Relaxed structures from a DFT study of BiCl3 adsorbed on hydroxylated α-Al2O3(0001), with 15.3 bridging OH per nm²

They can include metastable forms and reference structures, such as a clean host or a free molecule. Learned potentials proposed many of the starting structures, and made any amorphous part.

The free adsorbate (BiCl3), relaxed in r2SCAN+rVV10:
4
BiCl3
Bi -0.731 -0.063 -0.515
Cl 1.264 -1.333 -1.1
Cl 0.335 2.104 -0.21
Cl -0.867 -0.708 1.825

A slab (Al49BiCl3H21O84), relaxed in r2SCAN+rVV10 with the first 35 atoms held:
158
Lattice="12.5758 0 0 -6.2879 10.891 0 0 0 28" pbc="T T F"
Al 0.001 0 5
Al 8.085 1.556 5
Al 3.594 3.112 5
Al -0.897 4.668 5
Al 7.187 6.224 5
Al 2.696 7.78 5
Al -1.796 9.335 5
O 11.002 0.59 5.137
O 1.299 1.069 5.137
O 3.871 1.453 5.137
O 6.511 2.146 5.137
O 9.383 2.625 5.137
O -0.621 3.009 5.137
O 2.019 3.702 5.137
O 4.892 4.181 5.137
O 7.464 4.565 5.137
O -2.472 5.258 5.137
O 0.401 5.737 5.137
O 2.972 6.121 5.137
O 5.612 6.814 5.137
O -4.091 7.293 5.137
O -1.519 7.677 5.137
O 1.121 8.369 5.137
O 3.994 8.848 5.137
O 6.565 9.233 5.137
O -3.37 9.925 5.137
O -0.498 10.404 5.137
O 2.074 10.789 5.137
Al 5.391 1.038 6.002
Al 0.899 2.594 6.002
Al 8.984 4.149 6.002
Al 4.492 5.705 6.002
Al 0.001 7.261 6.002
Al -4.49 8.817 6.002
Al 3.594 10.373 6.002
Al 2.698 0.518 6.282
Al 10.779 2.076 6.276
Al 6.288 3.633 6.281
Al 1.799 5.187 6.281
Al -2.695 6.745 6.282
Al 5.39 8.295 6.282
Al 0.898 9.852 6.282
O 4.278 0.064 7.284
O 6.793 0.555 7.281
O 9.595 0.93 7.279
O -0.216 1.621 7.278
O 2.3 2.112 7.278
O 5.111 2.485 7.281
O 7.866 3.18 7.277
O 10.381 3.673 7.274
O 0.616 4.044 7.272
O 3.382 4.73 7.28
O 5.891 5.228 7.277
O 8.695 5.603 7.279
O -1.116 6.292 7.276
O 1.4 6.782 7.277
O 4.208 7.156 7.28
O 6.968 7.849 7.285
O -3.094 8.341 7.279
O -0.283 8.713 7.28
O 2.48 9.398 7.283
O 4.99 9.895 7.281
O -4.776 10.27 7.281
Al 0.004 0 8.139
Al 8.081 1.558 8.14
Al -0.897 4.674 8.141
Al 3.603 3.108 8.155
Al 7.181 6.226 8.161
Al 2.697 7.77 8.157
Al -1.796 9.333 8.159
Al 5.39 1.033 8.622
Al 0.914 2.598 8.599
Al 8.969 4.169 8.605
Al 4.495 5.697 8.62
Al -0.003 7.263 8.614
Al -4.495 8.819 8.621
Al 3.589 10.355 8.603
O 9.192 2.517 9.438
O -0.62 3.24 9.436
O 8.376 0.1 9.485
O 11.181 0.498 9.459
O 1.105 0.969 9.473
O 3.872 1.672 9.472
O 6.708 2.023 9.473
O 2.216 3.586 9.45
O 4.722 4.066 9.473
O 7.457 4.789 9.466
O -2.289 5.152 9.462
O 0.218 5.626 9.45
O 2.971 6.331 9.466
O 5.795 6.7 9.472
O 8.297 7.188 9.47
O -1.524 7.906 9.46
O 1.306 8.248 9.472
O 3.801 8.736 9.475
O 6.548 9.464 9.471
O -3.192 9.82 9.474
O -0.677 10.297 9.477
Al 10.778 2.12 10.273
Al 2.7 0.519 10.419
Al 6.307 3.622 10.418
Al 1.801 5.157 10.402
Al -2.691 6.758 10.4
Al 5.38 8.291 10.405
Al 0.9 9.826 10.414
Al -0.007 0.02 10.699
Al 8.081 1.53 10.708
Al 3.585 3.124 10.724
Al -0.892 4.721 10.713
Al 7.175 6.243 10.737
Al 2.66 7.742 10.731
Al -1.819 9.363 10.735
O 7.736 3.072 11.545
O 0.615 4.183 11.521
H 10.067 0.274 11.59
O 6.986 0.415 11.625
O 9.68 1.171 11.612
O -0.409 1.608 11.605
O 2.419 2.015 11.58
H 0.368 2.211 11.594
O 5.115 2.651 11.593
O -2.053 3.571 11.586
H 9.616 3.946 11.598
O 3.176 4.637 11.619
O 6.059 5.103 11.622
O 8.728 5.771 11.571
O -1.322 6.218 11.612
O 1.521 6.623 11.589
O 4.215 7.339 11.579
O 6.742 7.778 11.617
O -2.959 8.237 11.6
O -0.287 8.872 11.572
O 5.054 9.866 11.572
O -4.796 10.453 11.584
O -2.229 10.878 11.634
H 4.791 0.623 11.687
H 3.918 5.261 11.66
H -0.569 6.83 11.669
H 7.488 8.396 11.678
O 2.225 9.223 11.678
H 3.051 9.678 11.863
H 7.31 0.173 12.496
H 2.64 1.829 12.495
H 5.203 2.914 12.51
H 7.749 3.136 12.515
H 0.749 4.227 12.478
H 6.352 4.935 12.521
H 8.873 5.948 12.502
H 1.788 6.357 12.472
H 4.4 7.521 12.501
H -2.636 7.977 12.466
H -0.106 9.068 12.491
H 5.251 9.758 12.519
H -4.654 10.624 12.515
Bi 10.844 2.201 13.594
Cl 8.546 3.344 14.474
Cl 0.357 3.445 14.523
Cl 4.96 10.649 14.526

A slab (Al49BiCl3H21O84), relaxed in r2SCAN+rVV10 with the first 35 atoms held:
158
Lattice="12.5758 0 0 -6.2879 10.891 0 0 0 28" pbc="T T F"
Al 0.001 0 5
Al 8.085 1.556 5
Al 3.594 3.112 5
Al -0.897 4.668 5
Al 7.187 6.224 5
Al 2.696 7.78 5
Al -1.796 9.335 5
O 11.002 0.59 5.137
O 1.299 1.069 5.137
O 3.871 1.453 5.137
O 6.511 2.146 5.137
O 9.383 2.625 5.137
O -0.621 3.009 5.137
O 2.019 3.702 5.137
O 4.892 4.181 5.137
O 7.464 4.565 5.137
O -2.472 5.258 5.137
O 0.401 5.737 5.137
O 2.972 6.121 5.137
O 5.612 6.814 5.137
O -4.091 7.293 5.137
O -1.519 7.677 5.137
O 1.121 8.369 5.137
O 3.994 8.848 5.137
O 6.565 9.233 5.137
O -3.37 9.925 5.137
O -0.498 10.404 5.137
O 2.074 10.789 5.137
Al 5.391 1.038 6.002
Al 0.899 2.594 6.002
Al 8.984 4.149 6.002
Al 4.492 5.705 6.002
Al 0.001 7.261 6.002
Al -4.49 8.817 6.002
Al 3.594 10.373 6.002
Al 2.698 0.518 6.281
Al 10.78 2.074 6.276
Al 6.287 3.633 6.281
Al 1.799 5.187 6.282
Al -2.694 6.745 6.282
Al 5.391 8.297 6.283
Al 0.897 9.853 6.281
O 4.277 0.067 7.283
O 6.789 0.559 7.276
O 9.596 0.932 7.276
O -0.212 1.619 7.277
O 2.299 2.115 7.277
O 5.106 2.491 7.281
O 7.866 3.181 7.277
O 10.38 3.67 7.275
O 0.613 4.045 7.276
O 3.379 4.735 7.281
O 5.889 5.229 7.28
O 8.695 5.6 7.281
O -1.114 6.289 7.279
O 1.4 6.781 7.285
O 4.206 7.154 7.282
O 6.971 7.846 7.282
O -3.087 8.338 7.28
O -0.281 8.71 7.283
O 2.478 9.399 7.282
O 4.992 9.892 7.275
O -4.769 10.268 7.277
Al 8.079 1.556 8.138
Al -0.9 4.671 8.141
Al -6.28 10.883 8.142
Al 3.597 3.115 8.152
Al 7.181 6.229 8.157
Al 2.697 7.778 8.158
Al -1.792 9.336 8.165
Al 5.385 1.039 8.618
Al 0.91 2.588 8.601
Al 8.965 4.163 8.605
Al 4.494 5.711 8.619
Al 0.006 7.263 8.616
Al -4.481 8.815 8.62
Al 3.59 10.358 8.606
O 11.191 0.484 9.444
O 9.188 2.515 9.441
O -0.626 3.221 9.443
O 2.205 3.593 9.449
O 8.364 0.121 9.465
O 1.115 0.963 9.473
O 3.866 1.678 9.47
O 6.696 2.044 9.461
O 4.704 4.081 9.481
O 7.449 4.791 9.471
O -2.289 5.14 9.466
O 0.21 5.626 9.47
O 2.967 6.333 9.482
O 5.796 6.707 9.481
O 8.315 7.181 9.464
O -1.505 7.888 9.477
O 1.314 8.255 9.485
O 3.809 8.733 9.46
O 6.57 9.462 9.456
O -3.174 9.804 9.473
O -0.677 10.299 9.463
Al 10.77 2.07 10.277
Al 2.716 0.502 10.417
Al 6.282 3.632 10.406
Al 1.788 5.177 10.393
Al -2.676 6.745 10.406
Al 5.402 8.325 10.426
Al 0.899 9.865 10.403
Al 0.018 0.007 10.711
Al 8.066 1.562 10.706
Al 3.551 3.111 10.719
Al -0.914 4.652 10.71
Al 7.195 6.25 10.722
Al 2.725 7.784 10.728
Al -1.781 9.344 10.75
O 7.705 3.107 11.541
O 0.618 4.228 11.534
O 5.13 9.845 11.534
H 9.795 0.156 11.611
O 6.936 0.465 11.574
O 9.645 1.127 11.601
O -0.42 1.577 11.606
O 2.4 2.005 11.574
H 0.363 2.167 11.629
O 5.092 2.688 11.591
O 10.502 3.509 11.58
H 9.602 3.898 11.592
O 3.142 4.638 11.627
H 3.965 5.141 11.624
O 6.014 5.159 11.641
O 8.729 5.757 11.568
O 1.517 6.712 11.633
O 4.234 7.458 11.644
O 6.782 7.767 11.607
O -2.91 8.214 11.614
O -0.239 8.989 11.645
O 2.334 9.352 11.561
O -4.755 10.439 11.574
O -2.209 10.874 11.616
H 4.819 0.608 11.669
O -1.349 6.129 11.655
H 7.515 8.397 11.684
H -0.505 6.569 11.794
H 0.146 8.118 11.783
H 4.667 6.702 12.042
H 7.038 0.241 12.499
H 2.561 1.857 12.509
H 5.184 2.902 12.52
H 7.724 3.147 12.514
H 0.772 4.122 12.484
H 6.358 4.951 12.516
H 8.871 5.952 12.496
H 1.84 6.384 12.48
H -2.587 7.984 12.489
H 2.184 9.321 12.508
H 5.126 9.639 12.477
H -4.595 10.598 12.505
Bi 10.767 2.069 13.578
Cl 0.53 3.017 14.432
Cl 8.488 3.258 14.457
Cl 4.318 10.533 14.488

A slab (Al49BiCl3H21O84), relaxed in r2SCAN+rVV10 with the first 35 atoms held:
158
Lattice="12.5758 0 0 -6.2879 10.891 0 0 0 28" pbc="T T F"
Al 0.001 0 5
Al 8.085 1.556 5
Al 3.594 3.112 5
Al -0.897 4.668 5
Al 7.187 6.224 5
Al 2.696 7.78 5
Al -1.796 9.335 5
O 11.002 0.59 5.137
O 1.299 1.069 5.137
O 3.871 1.453 5.137
O 6.511 2.146 5.137
O 9.383 2.625 5.137
O -0.621 3.009 5.137
O 2.019 3.702 5.137
O 4.892 4.181 5.137
O 7.464 4.565 5.137
O -2.472 5.258 5.137
O 0.401 5.737 5.137
O 2.972 6.121 5.137
O 5.612 6.814 5.137
O -4.091 7.293 5.137
O -1.519 7.677 5.137
O 1.121 8.369 5.137
O 3.994 8.848 5.137
O 6.565 9.233 5.137
O -3.37 9.925 5.137
O -0.498 10.404 5.137
O 2.074 10.789 5.137
Al 5.391 1.038 6.002
Al 0.899 2.594 6.002
Al 8.984 4.149 6.002
Al 4.492 5.705 6.002
Al 0.001 7.261 6.002
Al -4.49 8.817 6.002
Al 3.594 10.373 6.002
Al 2.7 0.521 6.278
Al 10.778 2.079 6.278
Al 6.289 3.632 6.283
Al 1.798 5.187 6.284
Al -2.694 6.741 6.283
Al 5.39 8.294 6.279
Al 0.897 9.853 6.282
O 4.274 0.066 7.279
O 6.79 0.558 7.277
O 9.596 0.931 7.281
O -0.215 1.623 7.272
O 2.3 2.119 7.275
O 5.109 2.49 7.276
O 7.871 3.178 7.282
O 10.384 3.668 7.283
O 0.613 4.044 7.282
O 3.379 4.738 7.282
O 5.891 5.23 7.279
O 8.7 5.599 7.281
O -1.116 6.287 7.284
O 1.398 6.78 7.282
O 4.206 7.162 7.285
O 6.971 7.843 7.28
O -3.094 8.339 7.28
O -0.285 8.71 7.278
O 2.48 9.4 7.284
O 4.989 9.893 7.272
O -4.774 10.266 7.268
Al 0.004 0 8.1
Al 8.08 1.556 8.152
Al 3.601 3.116 8.158
Al -0.898 4.667 8.164
Al 7.188 6.219 8.157
Al 2.69 7.775 8.159
Al -1.795 9.335 8.151
Al 5.39 1.043 8.612
Al 0.912 2.604 8.607
Al 8.98 4.151 8.619
Al 4.49 5.707 8.621
Al -0.009 7.255 8.62
Al -4.488 8.806 8.609
Al 3.583 10.376 8.603
O 1.138 0.955 9.439
O 6.553 9.444 9.44
O 8.359 0.112 9.473
O 11.199 0.49 9.452
O 3.877 1.686 9.456
O 6.703 2.034 9.463
O 9.204 2.508 9.469
O -0.613 3.217 9.472
O 2.211 3.6 9.461
O 4.713 4.079 9.47
O 7.461 4.789 9.47
O -2.288 5.136 9.48
O 0.211 5.625 9.475
O 2.977 6.357 9.478
O 5.79 6.71 9.477
O 8.292 7.182 9.468
O -1.533 7.899 9.464
O 1.301 8.257 9.468
O 3.801 8.766 9.487
O -3.202 9.819 9.474
O -0.689 10.294 9.452
Al 2.736 0.541 10.407
Al 10.785 2.076 10.371
Al 6.296 3.627 10.408
Al 1.8 5.186 10.406
Al -2.701 6.744 10.41
Al 5.37 8.296 10.399
Al 0.869 9.845 10.39
Al -6.234 10.885 10.601
Al 8.074 1.563 10.722
Al 3.576 3.138 10.736
Al 7.166 6.251 10.732
Al 2.659 7.804 10.739
Al -1.819 9.357 10.72
Al -0.921 4.682 10.751
O 6.926 0.451 11.585
O 9.641 1.034 11.576
O -0.321 1.5 11.616
O 2.428 1.999 11.561
H 0.406 2.16 11.595
O 5.117 2.661 11.568
O 7.68 3.079 11.624
O 10.546 3.505 11.603
O 0.626 4.2 11.569
O 3.168 4.656 11.629
O 6.043 5.117 11.616
O 8.7 5.778 11.584
O -1.341 6.206 11.633
O 1.535 6.665 11.605
O 4.193 7.41 11.624
O 6.768 7.817 11.56
O -2.978 8.26 11.591
O -0.301 8.867 11.558
O 5.199 9.875 11.642
H 4.383 10.405 11.589
O -4.776 10.457 11.634
O -2.207 10.879 11.6
H 4.82 0.615 11.656
H 8.422 3.705 11.665
H 3.923 5.263 11.691
H -0.59 6.822 11.678
O 2.182 9.293 11.659
H -4.542 9.506 11.662
H 2.771 10.035 11.816
H 7.154 0.249 12.495
H 9.765 1.311 12.503
H 2.605 1.774 12.486
H 5.258 2.846 12.497
H -1.797 3.263 12.506
H 0.819 4.35 12.495
H 6.373 4.849 12.476
H 8.885 5.988 12.499
H 1.874 6.405 12.465
H 4.314 7.753 12.514
H 6.585 7.854 12.511
H -2.704 8.047 12.486
H -0.108 9.066 12.474
Bi 0.103 0.095 13.698
Cl 10.544 1.391 14.54
Cl 6.405 8.512 14.625
Cl 1.998 1.501 14.711

A slab (Al49H21O84), relaxed in r2SCAN+rVV10 with the first 35 atoms held:
154
Lattice="12.5758 0 0 -6.2879 10.891 0 0 0 24" pbc="T T F"
Al 0.001 0 5
Al 8.085 1.556 5
Al 3.594 3.112 5
Al -0.897 4.668 5
Al 7.187 6.224 5
Al 2.696 7.78 5
Al -1.796 9.335 5
O 11.002 0.59 5.137
O 1.299 1.069 5.137
O 3.871 1.453 5.137
O 6.511 2.146 5.137
O 9.383 2.625 5.137
O -0.621 3.009 5.137
O 2.019 3.702 5.137
O 4.892 4.181 5.137
O 7.464 4.565 5.137
O -2.472 5.258 5.137
O 0.401 5.737 5.137
O 2.972 6.121 5.137
O 5.612 6.814 5.137
O -4.091 7.293 5.137
O -1.519 7.677 5.137
O 1.121 8.369 5.137
O 3.994 8.848 5.137
O 6.565 9.233 5.137
O -3.37 9.925 5.137
O -0.498 10.404 5.137
O 2.074 10.789 5.137
Al 5.391 1.038 6.002
Al 0.899 2.594 6.002
Al 8.984 4.149 6.002
Al 4.492 5.705 6.002
Al 0.001 7.261 6.002
Al -4.49 8.817 6.002
Al 3.594 10.373 6.002
Al 2.695 0.519 6.281
Al 10.78 2.077 6.283
Al 6.29 3.631 6.281
Al 1.796 5.186 6.281
Al -2.694 6.742 6.282
Al 5.391 8.299 6.28
Al 0.9 9.854 6.28
O 4.276 0.066 7.282
O 6.79 0.56 7.279
O 9.597 0.933 7.28
O -0.217 1.622 7.278
O 2.299 2.114 7.275
O 5.108 2.489 7.28
O 7.866 3.177 7.284
O 10.378 3.67 7.28
O 0.614 4.045 7.278
O 3.38 4.732 7.281
O 5.892 5.226 7.28
O 8.695 5.601 7.277
O -1.112 6.29 7.277
O 1.401 6.782 7.275
O 4.21 7.156 7.281
O 6.968 7.846 7.282
O -3.093 8.34 7.278
O -0.281 8.714 7.277
O 2.481 9.399 7.278
O 4.992 9.895 7.281
O -4.777 10.267 7.279
Al -0.002 0.006 8.15
Al 3.594 3.107 8.145
Al 2.696 7.778 8.145
Al -1.794 9.333 8.149
Al 8.087 1.558 8.15
Al -0.9 4.665 8.16
Al 7.189 6.222 8.15
Al 5.392 1.037 8.611
Al 0.887 2.597 8.614
Al 8.985 4.149 8.621
Al 4.492 5.701 8.611
Al -0.004 7.255 8.607
Al -4.496 8.822 8.611
Al 3.6 10.379 8.612
O -2.29 5.171 9.447
O 8.359 0.099 9.458
O 11.183 0.486 9.478
O 1.123 0.962 9.453
O 3.878 1.676 9.469
O 6.692 2.022 9.484
O 9.183 2.517 9.479
O -0.623 3.239 9.463
O 2.209 3.585 9.46
O 4.715 4.075 9.473
O 7.466 4.782 9.478
O 0.217 5.632 9.463
O 2.97 6.334 9.462
O 5.798 6.697 9.47
O 8.296 7.192 9.464
O -1.518 7.91 9.456
O 1.304 8.247 9.463
O 3.804 8.741 9.471
O 6.558 9.458 9.471
O -3.187 9.817 9.468
O -0.681 10.3 9.467
Al 2.697 0.517 10.388
Al 6.298 3.621 10.392
Al 1.788 5.168 10.391
Al -2.686 6.753 10.378
Al 5.388 8.295 10.377
Al 0.898 9.836 10.378
Al 10.784 2.121 10.462
Al -0.011 0.042 10.705
Al 8.107 1.527 10.71
Al 3.568 3.125 10.706
Al -0.921 4.697 10.738
Al 7.178 6.248 10.721
Al 2.663 7.758 10.711
Al -1.816 9.361 10.72
O 0.625 4.199 11.548
O 6.976 0.419 11.632
O 9.617 1.199 11.632
O -0.406 1.54 11.61
O 2.45 1.996 11.605
O 5.091 2.694 11.636
O 7.687 3.061 11.619
O -2.021 3.591 11.605
O 3.177 4.647 11.625
O 6.07 5.109 11.636
H 3.917 5.277 11.63
O 8.722 5.794 11.578
O -1.313 6.237 11.612
O 1.539 6.646 11.604
H -0.559 6.848 11.632
O 4.219 7.322 11.558
O 6.751 7.78 11.623
O -2.942 8.236 11.606
H 7.502 8.399 11.65
O -0.274 8.879 11.565
O 2.266 9.271 11.637
H 3.092 9.769 11.625
O 5.098 9.823 11.62
O -4.776 10.43 11.569
O -2.218 10.877 11.631
H 4.818 0.603 11.68
H 0.311 2.187 11.689
H 9.641 3.888 11.71
H 10.08 0.427 11.964
H 7.42 0.099 12.422
H 2.852 1.716 12.431
H 6.535 4.888 12.447
H 1.898 6.361 12.447
H -2.536 7.944 12.426
H 5.493 9.536 12.449
H 7.321 2.78 12.46
H 5.062 3.194 12.456
H 0.745 4.378 12.48
H 8.882 6.097 12.472
H 4.399 7.523 12.475
H -0.116 9.147 12.469
H -4.626 10.72 12.468
